Relaxed surfaces of MgBe2P2 (P-3m1)

Miller indices refer to the conventional cell with roughly a = 3.6 Å, c = 6.1 Å. A slab's termination, or an adsorbate's site, needn't be the most stable one. Unless it was free, the lattice is the bulk crystal's, which may come from another functional.

A (0001) slab (6 Be, 3 Mg and 6 P atoms), relaxed in r2SCAN:
15
Lattice="3.6446 0 0 -1.8223 3.1563 0 0 0 31.3627" pbc="T T F"
Be 1.822 1.052 7.486
P 0 2.104 7.674
Mg 0 0 9.476
P 1.822 1.052 11.139
Be 0 2.104 11.793
Be 1.822 1.052 13.369
P 0 2.104 14.023
Mg 0 0 15.681
P 1.822 1.052 17.34
Be 0 2.104 17.994
Be 1.822 1.052 19.57
P 0 2.104 20.224
Mg 0 0 21.887
P 1.822 1.052 23.689
Be 0 2.104 23.877

A (10-11) slab (12 Be, 6 Mg and 12 P atoms), relaxed in r2SCAN:
30
Lattice="3.6446 0 0 1.8223 6.9597 0 0 0 30.0329" pbc="T T F"
Be 1.822 1.583 7.561
P 3.645 0.522 7.739
P 1.822 3.601 8.094
Mg 3.645 5.505 8.099
Be 3.645 2.559 8.84
Be 3.645 0.194 9.973
P 3.645 6.072 10.621
Mg 1.822 4.082 10.752
P 3.645 2.148 11.005
Be 1.822 1.09 11.641
Be 3.645 5.681 12.792
P 1.822 4.619 13.414
Mg 3.645 2.667 13.615
P 1.822 0.706 13.804
Be 1.822 6.597 14.438
Be 1.822 4.262 15.595
P 3.645 3.194 16.229
Mg 1.822 1.232 16.418
P 1.822 6.24 16.619
Be 3.645 5.178 17.241
Be 3.645 2.81 18.392
P 1.822 1.751 19.028
Mg 1.822 6.777 19.281
P 3.645 4.787 19.412
Be 1.822 3.705 20.06
Be 1.822 1.341 21.193
P 3.645 0.298 21.939
Mg 3.645 5.354 21.934
P 1.822 3.378 22.294
Be 3.645 2.317 22.472
